Relaxed structures from a DFT study of Se on Si's site at the extrinsic stacking fault on (111) in SiC (F-43m)

They can include metastable forms and reference structures, such as a clean host or a free molecule. Learned potentials proposed many of the starting structures, and made any amorphous part.

A guest at one site (C120SeSi119), relaxed in r2SCAN:
240
Lattice="9.2414 -5.3355 0 0 10.671 0 0 0 25.1666" pbc="T T T"
Si 1.536 2.67 0.001
C 3.055 -0.146 1.809
C 4.734 2.764 1.809
C 9.235 -5.332 1.877
C 7.696 -2.669 1.879
C 6.169 -0.005 1.867
C 9.24 0.006 1.879
C 1.488 2.699 1.856
C 7.719 2.67 1.879
C 3.074 5.34 1.877
C 6.171 5.341 1.878
C 1.541 7.992 1.878
C 4.628 7.987 1.879
Si 6.17 -3.557 2.507
Si 4.651 -0.911 2.517
Si 7.709 -0.894 2.5
Si 0.009 1.787 2.501
Si 6.195 1.763 2.517
Si 1.538 4.435 2.501
Si 7.701 4.447 2.508
Si 4.619 4.5 2.505
Si 0.005 7.107 2.507
Si 3.08 7.114 2.508
Si 1.493 9.756 2.505
Se 3.467 1.555 2.665
C 9.231 -3.554 4.394
C 1.537 -0.884 4.393
C 4.617 -0.901 4.404
C 7.698 -0.887 4.394
C 6.169 1.788 4.404
C 4.615 4.447 4.393
C 7.698 4.449 4.396
C 1.533 4.454 4.394
C 0 7.117 4.396
C 3.077 7.116 4.396
C 6.159 7.113 4.396
C 3.052 1.796 4.559
Si 6.162 -1.783 5.029
Si 9.24 -1.777 5.023
Si 4.65 0.873 5.039
Si 7.706 0.891 5.029
Si 6.163 3.56 5.028
Si 9.234 3.556 5.026
Si 1.537 6.23 5.022
Si 4.618 6.233 5.026
Si 7.695 6.226 5.022
Si 3.079 8.889 5.028
Si 1.491 0.883 5.051
Si 3.062 3.604 5.051
C 7.7 -4.447 6.913
C 3.078 -1.777 6.914
C 6.163 -1.779 6.916
C 1.536 0.884 6.928
C 4.63 0.884 6.928
C 7.703 0.888 6.916
C 0 3.557 6.912
C 3.083 3.564 6.928
C 6.159 3.559 6.914
C 9.239 3.557 6.913
C 1.54 6.226 6.913
C 4.62 6.227 6.913
Si 4.621 -2.665 7.54
Si 7.702 -2.668 7.541
Si 3.083 -0.002 7.545
Si 6.167 -0.003 7.55
Si 1.538 2.669 7.543
Si 4.624 2.667 7.545
Si 7.699 2.667 7.54
Si 0.001 5.335 7.541
Si 3.081 5.343 7.549
Si 6.159 5.337 7.541
Si 9.236 5.332 7.549
Si 1.538 8.004 7.541
C 4.62 -2.666 9.427
C 7.702 -2.668 9.428
C 3.08 0 9.43
C 6.164 -0.001 9.434
C 1.54 2.668 9.429
C 4.621 2.669 9.43
C 7.7 2.668 9.427
C 0.001 5.336 9.428
C 3.08 5.339 9.432
C 6.16 5.337 9.428
C 9.238 5.335 9.432
C 1.539 8.004 9.428
Si 6.16 -3.556 10.059
Si 9.24 -3.557 10.061
Si 1.539 -0.889 10.061
Si 4.621 -0.889 10.061
Si 7.703 -0.89 10.062
Si 3.08 1.779 10.06
Si 6.161 1.778 10.061
Si 1.54 4.447 10.061
Si 4.62 4.447 10.061
Si 7.699 4.446 10.061
Si -0.001 7.114 10.059
Si 3.08 7.117 10.061
C 6.16 -3.556 11.952
C 1.539 -0.889 11.952
C 4.62 -0.889 11.953
C 7.702 -0.889 11.953
C -0.001 1.779 11.953
C 3.08 1.779 11.952
C 6.16 1.779 11.953
C 1.54 4.447 11.953
C 4.62 4.447 11.952
C 7.7 4.446 11.953
C -0.001 7.115 11.952
C 3.08 7.116 11.953
Si 9.24 -5.335 12.577
Si 4.62 -2.667 12.577
Si 7.701 -2.667 12.577
Si 3.08 0.001 12.577
Si 6.161 0 12.577
Si 1.54 2.668 12.577
Si 4.62 2.669 12.577
Si 7.7 2.668 12.577
Si 0 5.336 12.577
Si 3.08 5.337 12.577
Si 6.16 5.336 12.577
Si 1.539 8.004 12.577
C 9.24 -5.335 14.462
C 4.62 -2.667 14.462
C 7.7 -2.667 14.462
C 3.08 0.001 14.462
C 6.16 0.001 14.462
C 1.539 2.669 14.462
C 4.62 2.669 14.462
C 7.7 2.668 14.462
C -0.001 5.336 14.462
C 3.08 5.336 14.462
C 6.16 5.336 14.462
C 1.539 8.004 14.462
Si 7.7 -4.446 15.094
Si 3.08 -1.778 15.094
Si 6.16 -1.778 15.094
Si 9.24 -1.778 15.094
Si 1.539 0.89 15.094
Si 4.62 0.89 15.094
Si 7.7 0.89 15.094
Si 3.08 3.558 15.094
Si 6.16 3.558 15.094
Si 1.539 6.226 15.094
Si 4.62 6.226 15.094
Si -0.001 8.893 15.094
C 7.7 -4.445 16.986
C 3.079 -1.778 16.986
C 6.16 -1.778 16.985
C 9.24 -1.778 16.986
C 1.539 0.89 16.985
C 4.619 0.89 16.985
C 7.7 0.89 16.985
C 3.079 3.558 16.985
C 6.16 3.558 16.986
C 9.24 3.558 16.986
C 1.539 6.226 16.986
C 4.62 6.226 16.986
Si 4.62 -2.667 17.611
Si 7.7 -2.667 17.611
Si -0.001 0.001 17.61
Si 3.079 0.001 17.61
Si 6.16 0.001 17.61
Si 9.24 0.001 17.611
Si 1.539 2.669 17.61
Si 4.62 2.669 17.61
Si 7.7 2.669 17.611
Si 3.079 5.336 17.61
Si 6.16 5.336 17.611
Si 1.539 8.004 17.611
C 4.62 -2.667 19.497
C 7.699 -2.666 19.496
C 0 0.001 19.496
C 3.079 0.001 19.496
C 6.159 0.001 19.495
C 9.24 0.001 19.496
C 1.539 2.669 19.496
C 4.62 2.669 19.496
C 7.7 2.669 19.497
C 3.079 5.335 19.496
C 6.16 5.336 19.497
C 1.539 8.004 19.497
Si 6.16 -3.556 20.125
Si 9.239 -3.556 20.123
Si 1.539 -0.888 20.124
Si 4.62 -0.888 20.123
Si 7.699 -0.888 20.123
Si 3.079 1.78 20.122
Si 6.16 1.779 20.123
Si 1.538 4.448 20.123
Si 4.62 4.447 20.124
Si 7.702 4.448 20.123
Si -0.001 7.115 20.125
Si 3.079 7.113 20.123
C 6.16 -3.557 22.012
C 9.238 -3.555 22.008
C 1.54 -0.888 22.011
C 4.62 -0.889 22.01
C 7.698 -0.887 22.009
C 3.078 1.78 22.009
C 6.16 1.779 22.01
C 1.537 4.448 22.008
C 4.62 4.446 22.011
C 7.704 4.449 22.009
C -0.001 7.115 22.012
C 3.079 7.111 22.009
Si 7.701 -4.444 22.639
Si 6.16 -1.778 22.639
Si 9.238 -1.776 22.638
Si 1.536 0.894 22.634
Si 4.619 0.89 22.632
Si 7.701 0.89 22.639
Si 3.074 3.559 22.634
Si 6.166 3.559 22.631
Si 1.538 6.224 22.639
Si 4.62 6.224 22.639
Si 0 8.894 22.639
Si 3.081 8.887 22.631
C 7.702 -4.444 24.528
C 6.159 -1.779 24.526
C 9.237 -1.776 24.518
C 1.535 0.894 24.521
C 4.617 0.892 24.528
C 7.701 0.891 24.526
C 3.074 3.56 24.521
C 6.173 3.561 24.517
C 1.539 6.223 24.528
C 4.621 6.222 24.527
C 0.003 8.894 24.527
C 3.083 8.881 24.517
Si 3.064 -0.009 25.103
Si 4.62 2.687 25.103
Si 7.703 -2.664 25.157
Si 0.001 0.001 25.156
Si 6.166 -0.003 25.151
Si 9.239 -0.003 25.157
Si 7.707 2.667 25.155
Si 3.08 5.335 25.156
Si 6.163 5.338 25.154
Si 1.54 8.001 25.154
Si 4.625 7.999 25.155

A guest at one site (C120SeSi119), relaxed in r2SCAN:
240
Lattice="9.2414 -5.3355 0 0 10.671 0 0 0 25.1666" pbc="T T T"
C 7.697 -2.669 1.878
C 3.069 -0.056 1.862
C 6.161 -0.004 1.881
C 9.238 -0.007 1.877
C 1.487 2.684 1.862
C 4.672 2.696 1.87
C 7.701 2.664 1.879
C 3.078 5.335 1.881
C 6.159 5.335 1.879
C 9.232 5.329 1.878
C 1.538 7.998 1.878
C 4.614 8.002 1.877
Si 9.195 -3.585 2.525
Si 4.657 -0.915 2.526
Si 7.705 -0.896 2.514
Se 3.08 1.777 2.505
Si 6.204 1.754 2.528
Si 7.692 4.439 2.514
Si 1.538 4.488 2.526
Si 4.623 4.494 2.528
Si 0 7.11 2.513
Si 3.078 7.119 2.514
Si 6.158 7.114 2.513
Si 1.494 9.754 2.525
C 6.163 -3.556 4.397
C 4.624 -0.891 4.399
C 7.705 -0.89 4.397
C -0.001 1.778 4.398
C 3.087 1.781 4.445
C 6.169 1.778 4.401
C 1.541 4.448 4.399
C 7.702 4.445 4.397
C 4.626 4.451 4.401
C 0.003 7.113 4.396
C 3.083 7.116 4.397
C 1.541 9.779 4.398
Si 6.171 -1.783 5.031
Si 1.504 0.867 5.04
Si 4.667 0.867 5.043
Si 7.714 0.885 5.032
Si 0 3.559 5.03
Si 3.085 3.606 5.043
Si 6.168 3.56 5.031
Si 9.237 3.552 5.03
Si 1.543 6.234 5.031
Si 4.625 6.235 5.032
Si 7.696 6.221 5.03
Si 3.083 8.889 5.03
C 7.707 -4.444 6.913
C 3.087 -1.776 6.912
C 6.167 -1.776 6.913
C 1.55 0.894 6.912
C 4.625 0.893 6.914
C 7.708 0.891 6.914
C 0.006 3.559 6.912
C 3.087 3.557 6.914
C 6.167 3.559 6.913
C 1.546 6.227 6.913
C 4.627 6.228 6.914
C 0.006 8.894 6.913
Si 4.627 -2.665 7.542
Si 7.707 -2.666 7.541
Si 0.003 0 7.541
Si 3.087 -0.002 7.542
Si 6.172 0 7.543
Si 1.544 2.672 7.542
Si 4.631 2.672 7.542
Si 7.708 2.669 7.541
Si 0.007 5.338 7.542
Si 3.087 5.343 7.543
Si 6.167 5.338 7.541
Si 1.546 8.006 7.541
C 4.627 -2.665 9.427
C 7.708 -2.665 9.427
C 0.008 0.003 9.425
C 3.087 0.003 9.425
C 6.167 0.003 9.427
C 1.547 2.67 9.425
C 4.627 2.67 9.426
C 7.708 2.67 9.427
C 0.007 5.338 9.427
C 3.087 5.337 9.427
C 6.168 5.338 9.427
C 1.547 8.006 9.427
Si 6.167 -3.555 10.058
Si 1.547 -0.887 10.058
Si 4.627 -0.887 10.059
Si 7.708 -0.887 10.059
Si 0.006 1.781 10.058
Si 3.087 1.781 10.058
Si 6.168 1.781 10.059
Si 1.546 4.449 10.059
Si 4.628 4.449 10.059
Si 7.708 4.449 10.058
Si 0.007 7.116 10.058
Si 3.087 7.117 10.058
C 6.166 -3.556 11.951
C 1.545 -0.888 11.951
C 4.626 -0.888 11.951
C 7.706 -0.888 11.951
C 0.005 1.78 11.951
C 3.085 1.78 11.95
C 6.166 1.78 11.951
C 1.545 4.447 11.951
C 4.626 4.448 11.951
C 7.707 4.448 11.951
C 0.005 7.115 11.951
C 3.085 7.115 11.951
Si 4.625 -2.667 12.576
Si 7.706 -2.667 12.576
Si 0.005 0.001 12.576
Si 3.085 0.001 12.576
Si 6.165 0.001 12.576
Si 1.545 2.669 12.576
Si 4.625 2.669 12.576
Si 7.706 2.669 12.576
Si 0.004 5.337 12.576
Si 3.085 5.337 12.576
Si 6.166 5.337 12.576
Si 1.545 8.004 12.576
C 4.622 -2.668 14.462
C 7.703 -2.668 14.462
C 0.002 0 14.462
C 3.082 0 14.462
C 6.163 0 14.463
C 1.542 2.667 14.462
C 4.622 2.667 14.462
C 7.703 2.667 14.462
C 0.002 5.335 14.462
C 3.082 5.335 14.463
C 6.163 5.335 14.462
C 1.542 8.003 14.462
Si 7.702 -4.447 15.095
Si 3.082 -1.779 15.095
Si 6.162 -1.779 15.095
Si 1.541 0.888 15.095
Si 4.622 0.888 15.095
Si 7.702 0.889 15.095
Si 0.001 3.556 15.095
Si 3.082 3.556 15.095
Si 6.162 3.556 15.095
Si 1.541 6.224 15.095
Si 4.622 6.224 15.095
Si 0.001 8.892 15.095
C 6.159 -1.781 16.987
C 9.24 -1.781 16.987
C 1.538 0.887 16.988
C 4.619 0.887 16.987
C 7.7 0.887 16.988
C 3.079 3.555 16.987
C 6.159 3.555 16.988
C 9.24 3.555 16.987
C 1.539 6.222 16.987
C 4.619 6.222 16.988
C 7.699 6.222 16.987
C 3.079 8.89 16.987
Si 7.699 -2.67 17.613
Si 3.078 -0.003 17.612
Si 6.159 -0.003 17.613
Si 9.239 -0.003 17.613
Si 1.538 2.665 17.612
Si 4.619 2.665 17.613
Si 7.699 2.665 17.613
Si 3.078 5.333 17.613
Si 6.159 5.333 17.613
Si 9.239 5.333 17.613
Si 1.538 8 17.613
Si 4.619 8.001 17.613
C 7.696 -2.672 19.5
C 3.076 -0.004 19.5
C 6.157 -0.004 19.5
C 9.237 -0.004 19.5
C 1.536 2.664 19.5
C 4.617 2.664 19.5
C 7.697 2.664 19.5
C 3.076 5.332 19.5
C 6.157 5.332 19.5
C 9.237 5.331 19.5
C 1.536 7.999 19.5
C 4.616 7.999 19.5
Si 9.236 -3.561 20.125
Si 4.616 -0.894 20.126
Si 7.697 -0.893 20.127
Si 3.076 1.774 20.124
Si 6.157 1.774 20.126
Si 9.237 1.774 20.127
Si 1.535 4.442 20.126
Si 4.616 4.443 20.126
Si 7.696 4.442 20.127
Si 3.076 7.11 20.127
Si 6.156 7.11 20.127
Si 1.535 9.777 20.125
C 9.234 -3.562 22.014
C 4.615 -0.895 22.015
C 7.695 -0.894 22.016
C 3.074 1.773 22.014
C 6.156 1.774 22.016
C 9.236 1.773 22.016
C 1.534 4.442 22.015
C 4.616 4.442 22.016
C 7.695 4.441 22.017
C 3.075 7.109 22.016
C 6.155 7.109 22.016
C 1.534 9.776 22.014
Si 6.156 -1.784 22.641
Si 9.234 -1.783 22.636
Si 1.532 0.883 22.63
Si 4.616 0.884 22.632
Si 7.697 0.884 22.642
Si 3.075 3.554 22.632
Si 6.156 3.553 22.638
Si 9.235 3.551 22.641
Si 1.534 6.221 22.641
Si 4.615 6.221 22.642
Si 7.694 6.22 22.641
Si 3.075 8.886 22.636
C 6.156 -1.783 24.531
C 9.233 -1.782 24.532
C 1.531 0.882 24.527
C 4.616 0.884 24.531
C 7.696 0.884 24.532
C 3.075 3.553 24.531
C 6.158 3.554 24.535
C 9.235 3.552 24.531
C 1.535 6.22 24.531
C 4.615 6.221 24.532
C 7.695 6.22 24.531
C 3.075 8.885 24.532
Si 3.073 -0.008 25.108
Si 1.531 2.663 25.107
Si 4.62 2.666 25.112
Si 7.693 -2.675 25.155
Si 6.162 -0.008 25.156
Si 9.238 -0.002 25.155
Si 7.7 2.66 25.156
Si 3.076 5.338 25.156
Si 6.155 5.336 25.156
Si 9.229 5.327 25.154
Si 1.532 7.998 25.155
Si 4.619 7.999 25.155

A guest at one site (C120SeSi119), relaxed in r2SCAN:
240
Lattice="9.2414 -5.3355 0 0 10.671 0 0 0 25.1666" pbc="T T T"
Si 4.622 2.669 -0.001
C 3.108 -0.148 1.806
C 1.426 2.766 1.806
C 7.683 -2.666 1.877
C 6.168 0.003 1.876
C 9.23 0.006 1.876
C 4.669 2.696 1.856
C 7.705 2.666 1.877
C 3.086 5.34 1.876
C 6.162 5.34 1.877
C 9.234 5.331 1.866
C 1.533 7.987 1.877
C 4.62 7.991 1.876
Si 9.209 -3.572 2.515
Si 4.668 -0.916 2.503
Si 7.701 -0.889 2.507
Si 6.151 1.785 2.5
Si 9.232 1.778 2.505
Si 4.622 4.435 2.5
Si 7.694 4.442 2.499
Si 1.54 4.5 2.503
Si 3.081 7.114 2.507
Si 6.156 7.106 2.505
Si 1.511 9.761 2.515
Se 2.697 1.557 2.663
C 6.162 -3.554 4.395
C 9.234 -3.547 4.402
C 4.625 -0.884 4.392
C 7.705 -0.887 4.394
C 6.171 1.781 4.393
C 1.547 4.447 4.392
C 7.705 4.448 4.393
C 4.628 4.454 4.393
C 0.003 7.113 4.395
C 3.084 7.116 4.394
C 1.545 9.771 4.402
C 3.112 1.797 4.559
Si 7.697 -4.444 5.028
Si 6.17 -1.78 5.025
Si 9.24 -1.775 5.027
Si 1.513 0.874 5.038
Si 7.708 0.89 5.02
Si 6.163 3.558 5.022
Si 1.543 6.233 5.025
Si 4.625 6.23 5.02
Si 0 8.888 5.028
Si 3.083 8.889 5.027
Si 4.671 0.882 5.051
Si 3.099 3.604 5.051
C 3.084 -1.777 6.913
C 6.164 -1.779 6.912
C 1.532 0.884 6.927
C 4.626 0.884 6.927
C 7.703 0.889 6.911
C 0.003 3.559 6.913
C 3.079 3.565 6.927
C 6.161 3.557 6.911
C 9.24 3.557 6.914
C 1.542 6.227 6.912
C 4.621 6.226 6.911
C 7.7 6.223 6.914
Si 4.623 -2.666 7.54
Si 7.704 -2.669 7.538
Si 3.079 -0.002 7.544
Si 6.168 -0.004 7.548
Si 1.538 2.668 7.544
Si 4.623 2.669 7.542
Si 7.701 2.667 7.54
Si 0.002 5.337 7.54
Si 3.08 5.343 7.548
Si 6.161 5.335 7.54
Si 9.236 5.333 7.548
Si 1.541 8.006 7.538
C 4.622 -2.667 9.426
C 7.703 -2.668 9.426
C 3.081 0 9.429
C 6.165 -0.001 9.431
C 1.541 2.669 9.429
C 4.622 2.668 9.428
C 7.701 2.668 9.427
C 0.002 5.337 9.426
C 3.082 5.339 9.431
C 6.161 5.336 9.427
C 9.239 5.334 9.432
C 1.541 8.005 9.426
Si 6.162 -3.557 10.058
Si 1.54 -0.889 10.06
Si 4.622 -0.889 10.059
Si 7.704 -0.89 10.06
Si 0.001 1.778 10.06
Si 3.081 1.779 10.059
Si 6.162 1.779 10.06
Si 1.541 4.447 10.059
Si 4.622 4.447 10.06
Si 7.7 4.446 10.06
Si 0.001 7.115 10.058
Si 3.082 7.117 10.06
C 6.162 -3.557 11.95
C 1.541 -0.889 11.951
C 4.622 -0.889 11.951
C 7.703 -0.889 11.951
C 0.001 1.779 11.951
C 3.081 1.779 11.951
C 6.162 1.779 11.951
C 1.541 4.447 11.951
C 4.621 4.447 11.951
C 7.701 4.446 11.952
C 0.001 7.115 11.95
C 3.081 7.116 11.951
Si 4.622 -2.667 12.576
Si 7.702 -2.668 12.576
Si 0 0 12.575
Si 3.081 0 12.575
Si 6.162 0 12.575
Si 1.541 2.668 12.575
Si 4.622 2.668 12.576
Si 7.702 2.668 12.576
Si 0.001 5.336 12.576
Si 3.081 5.337 12.575
Si 6.161 5.336 12.576
Si 1.541 8.004 12.576
C 4.622 -2.667 14.461
C 7.702 -2.667 14.461
C 0.001 0 14.461
C 3.081 0 14.461
C 6.162 0 14.461
C 1.541 2.668 14.461
C 4.622 2.668 14.461
C 7.702 2.668 14.461
C 0.001 5.336 14.461
C 3.081 5.336 14.461
C 6.162 5.336 14.461
C 1.541 8.004 14.461
Si 7.702 -4.446 15.093
Si 3.081 -1.778 15.093
Si 6.162 -1.778 15.093
Si 1.541 0.89 15.092
Si 4.621 0.89 15.092
Si 7.702 0.89 15.093
Si 0.001 3.558 15.093
Si 3.081 3.557 15.092
Si 6.162 3.558 15.093
Si 1.541 6.225 15.093
Si 4.621 6.225 15.093
Si 0.001 8.893 15.093
C 7.702 -4.446 16.984
C 3.081 -1.778 16.984
C 6.162 -1.778 16.984
C 1.541 0.89 16.984
C 4.621 0.89 16.984
C 7.702 0.89 16.984
C 0.001 3.557 16.984
C 3.081 3.557 16.984
C 6.162 3.558 16.984
C 1.541 6.225 16.984
C 4.621 6.225 16.984
C 0.001 8.893 16.984
Si 4.621 -2.667 17.609
Si 7.702 -2.667 17.609
Si 0.001 0.001 17.609
Si 3.081 0 17.609
Si 6.161 0.001 17.609
Si 1.541 2.668 17.609
Si 4.622 2.668 17.609
Si 7.702 2.668 17.609
Si 0.001 5.336 17.609
Si 3.081 5.336 17.609
Si 6.162 5.336 17.609
Si 1.541 8.004 17.609
C 4.621 -2.668 19.496
C 7.701 -2.667 19.496
C 0.001 0.001 19.494
C 3.081 0 19.495
C 6.161 0.001 19.494
C 1.541 2.668 19.495
C 4.622 2.668 19.495
C 7.702 2.669 19.495
C 0 5.336 19.496
C 3.081 5.335 19.494
C 6.162 5.336 19.495
C 1.541 8.003 19.496
Si 6.161 -3.557 20.123
Si 1.54 -0.889 20.121
Si 4.621 -0.889 20.122
Si 7.7 -0.888 20.121
Si 0.001 1.779 20.121
Si 3.081 1.779 20.121
Si 6.162 1.779 20.121
Si 1.541 4.446 20.122
Si 4.622 4.447 20.121
Si 7.703 4.447 20.122
Si 0 7.114 20.123
Si 3.081 7.112 20.121
C 6.161 -3.556 22.01
C 1.54 -0.889 22.009
C 4.62 -0.889 22.009
C 7.698 -0.887 22.007
C 0 1.779 22.009
C 3.082 1.779 22.008
C 6.163 1.78 22.007
C 1.54 4.445 22.009
C 4.623 4.447 22.007
C 7.704 4.448 22.008
C 0.001 7.114 22.01
C 3.081 7.11 22.007
Si 7.701 -4.446 22.637
Si 6.16 -1.778 22.637
Si 9.235 -1.777 22.629
Si 1.541 0.89 22.63
Si 4.624 0.893 22.632
Si 7.701 0.891 22.638
Si 3.086 3.558 22.632
Si 6.163 3.558 22.637
Si 1.54 6.224 22.637
Si 4.622 6.224 22.638
Si 0 8.892 22.637
Si 3.079 8.886 22.629
C 7.701 -4.445 24.524
C 6.158 -1.778 24.525
C 9.228 -1.775 24.515
C 1.544 0.891 24.526
C 4.626 0.893 24.519
C 7.7 0.891 24.526
C 3.086 3.559 24.519
C 6.164 3.559 24.518
C 1.539 6.222 24.525
C 4.621 6.223 24.526
C 0.001 8.892 24.524
C 3.077 8.88 24.515
Si 3.097 -0.011 25.101
Si 1.539 2.687 25.101
Si 9.236 5.332 25.15
Si 7.694 -2.67 25.154
Si 6.16 0.001 25.155
Si 9.239 0.001 25.152
Si 7.699 2.671 25.156
Si 3.08 5.334 25.155
Si 6.162 5.332 25.156
Si 1.535 7.998 25.154
Si 4.621 8 25.152

A guest at one site (C120SeSi119), relaxed in r2SCAN:
240
Lattice="9.2414 -5.3355 0 0 10.671 0 0 0 25.1666" pbc="T T T"
Si 4.623 -2.669 -0.001
Si 7.686 -2.624 0.022
Si 3.125 -0.009 0.022
Si 7.672 2.634 0.022
Si 1.555 2.711 0.022
Si 4.619 2.667 -0.001
Si 0 5.338 -0.001
Si 6.116 5.327 0.022
Si 1.57 7.969 0.022
C 4.623 -2.669 1.885
C 7.703 -2.664 1.892
C 3.083 -0.003 1.892
C 6.161 0 1.884
C 1.539 2.672 1.892
C 4.619 2.667 1.885
C 7.697 2.667 1.892
C 0 5.338 1.885
C 3.081 5.336 1.884
C 6.159 5.333 1.892
C 1.544 8.003 1.892
C 0 0 1.959
Si 6.164 -3.558 2.514
Si 1.528 -0.882 2.515
Si 4.622 -0.892 2.52
Si 7.703 -0.886 2.52
Si 0 1.765 2.515
Si 3.078 1.777 2.514
Si 6.158 1.779 2.52
Si 1.538 4.449 2.52
Si 4.619 4.443 2.52
Si 7.714 4.454 2.515
Si 0 7.117 2.514
Si 3.084 7.115 2.52
C 6.163 -3.558 4.401
C 1.548 -0.893 4.409
C 4.623 -0.891 4.403
C 7.702 -0.886 4.403
C 0 1.787 4.409
C 3.079 1.778 4.401
C 6.158 1.778 4.403
C 1.54 4.449 4.403
C 4.618 4.445 4.403
C 7.694 4.442 4.409
C 0 7.116 4.401
C 3.083 7.113 4.403
Si 7.704 -4.448 5.029
Si 3.082 -1.779 5.032
Si 6.163 -1.779 5.03
Si 1.537 0.888 5.029
Si 4.619 0.888 5.03
Si 7.701 0.892 5.03
Si 0 3.559 5.032
Si 3.079 3.556 5.03
Si 6.16 3.557 5.032
Si 1.54 6.227 5.03
Si 4.623 6.224 5.03
Si 0 8.896 5.029
C 7.701 -4.446 6.917
C 3.083 -1.78 6.919
C 6.162 -1.779 6.916
C 1.54 0.89 6.917
C 4.62 0.889 6.916
C 7.701 0.891 6.916
C 0 3.56 6.919
C 3.08 3.557 6.916
C 6.158 3.556 6.919
C 1.54 6.226 6.916
C 4.622 6.224 6.916
C 0 8.893 6.917
Si 4.622 -2.668 7.543
Si 7.702 -2.668 7.542
Si 0 0 7.542
Si 3.08 -0.001 7.542
Si 6.161 0 7.541
Si 1.539 2.668 7.542
Si 4.619 2.667 7.543
Si 7.701 2.669 7.542
Si 0 5.337 7.543
Si 3.081 5.336 7.541
Si 6.162 5.335 7.542
Si 1.541 8.004 7.542
C 4.622 -2.668 9.429
C 7.701 -2.667 9.429
C 0 0 9.429
C 3.081 0 9.429
C 6.161 0 9.428
C 1.54 2.668 9.429
C 4.62 2.667 9.429
C 7.701 2.668 9.429
C 0 5.337 9.429
C 3.081 5.336 9.428
C 6.161 5.336 9.429
C 1.541 8.004 9.429
Si 6.162 -3.557 10.059
Si 1.54 -0.889 10.059
Si 4.621 -0.889 10.059
Si 7.701 -0.889 10.059
Si 0 1.779 10.059
Si 3.08 1.778 10.059
Si 6.161 1.779 10.059
Si 1.54 4.447 10.059
Si 4.621 4.446 10.059
Si 7.701 4.447 10.059
Si 0 7.115 10.059
Si 3.081 7.114 10.059
C 6.161 -3.557 11.951
C 1.54 -0.889 11.951
C 4.621 -0.889 11.951
C 7.701 -0.889 11.951
C 0 1.779 11.951
C 3.08 1.779 11.951
C 6.161 1.779 11.951
C 1.54 4.447 11.951
C 4.621 4.446 11.951
C 7.701 4.446 11.951
C 0 7.114 11.951
C 3.081 7.114 11.951
Si 4.621 -2.668 12.575
Si 7.701 -2.668 12.575
Si 0 0 12.575
Si 3.081 0 12.575
Si 6.161 0 12.574
Si 1.54 2.668 12.575
Si 4.621 2.668 12.575
Si 7.701 2.668 12.575
Si 0 5.336 12.575
Si 3.081 5.336 12.574
Si 6.161 5.336 12.575
Si 1.54 8.003 12.575
C 4.621 -2.667 14.461
C 7.701 -2.668 14.461
C 0 0 14.461
C 3.081 0 14.461
C 6.161 0 14.46
C 1.541 2.668 14.461
C 4.621 2.668 14.461
C 7.701 2.668 14.461
C 0 5.336 14.461
C 3.081 5.336 14.46
C 6.161 5.336 14.461
C 1.54 8.003 14.461
Si 7.701 -4.446 15.092
Si 3.08 -1.778 15.091
Si 6.161 -1.778 15.092
Si 1.54 0.889 15.092
Si 4.621 0.89 15.092
Si 7.701 0.889 15.092
Si 0 3.557 15.091
Si 3.081 3.558 15.092
Si 6.161 3.557 15.091
Si 1.54 6.225 15.092
Si 4.62 6.225 15.092
Si 0 8.893 15.092
C 7.701 -4.446 16.984
C 3.079 -1.778 16.982
C 6.16 -1.778 16.984
C 1.54 0.889 16.984
C 4.622 0.89 16.984
C 7.701 0.888 16.984
C 0 3.556 16.982
C 3.081 3.558 16.984
C 6.162 3.558 16.982
C 1.54 6.224 16.984
C 4.62 6.226 16.984
C 0 8.893 16.984
Si 4.619 -2.666 17.606
Si 7.7 -2.667 17.607
Si 0 0 17.609
Si 3.081 0.001 17.607
Si 6.161 0 17.61
Si 1.541 2.668 17.607
Si 4.623 2.669 17.606
Si 7.702 2.667 17.607
Si 0 5.333 17.606
Si 3.081 5.336 17.61
Si 6.16 5.336 17.607
Si 1.54 8.003 17.607
C 4.616 -2.665 19.492
C 7.699 -2.667 19.493
C 0 0 19.499
C 3.082 0.002 19.493
C 6.161 0 19.498
C 1.543 2.668 19.493
C 4.626 2.671 19.492
C 7.702 2.666 19.493
C 0 5.33 19.492
C 3.08 5.336 19.498
C 6.159 5.338 19.493
C 1.539 8.001 19.493
Si 6.154 -3.553 20.114
Si 1.546 -0.892 20.117
Si 4.619 -0.888 20.123
Si 7.701 -0.891 20.123
Si 0 1.785 20.117
Si 3.087 1.782 20.114
Si 6.162 1.78 20.123
Si 1.54 4.445 20.123
Si 4.622 4.447 20.123
Si 7.696 4.443 20.117
Si 0 7.107 20.114
Si 3.079 7.115 20.123
C 6.15 -3.551 21.996
C 1.552 -0.896 22.006
C 4.621 -0.888 22.014
C 7.7 -0.89 22.014
C 0 1.793 22.006
C 3.091 1.785 21.996
C 6.162 1.778 22.014
C 1.541 4.446 22.014
C 4.621 4.448 22.014
C 7.689 4.44 22.006
C 0 7.102 21.996
C 3.079 7.114 22.014
Si 7.697 -4.443 22.601
Si 3.085 -1.781 22.638
Si 6.16 -1.776 22.636
Si 1.545 0.892 22.601
Si 4.623 0.89 22.636
Si 7.7 0.887 22.636
Si 0 3.562 22.638
Si 3.082 3.559 22.636
Si 6.156 3.555 22.638
Si 1.541 6.223 22.636
Si 4.618 6.225 22.636
Si 0 8.888 22.601
C 7.562 -4.366 24.503
C 3.077 -1.776 24.535
C 6.152 -1.771 24.527
C 4.632 0.893 24.527
C 7.699 0.878 24.527
C 1.679 0.97 24.503
C 0 3.553 24.535
C 3.089 3.565 24.527
C 6.165 3.559 24.535
C 1.543 6.214 24.527
C 4.61 6.229 24.527
C 0 8.732 24.503
Se 0 0 24.676
Si 6.161 0 25.16
Si 3.08 5.336 25.16
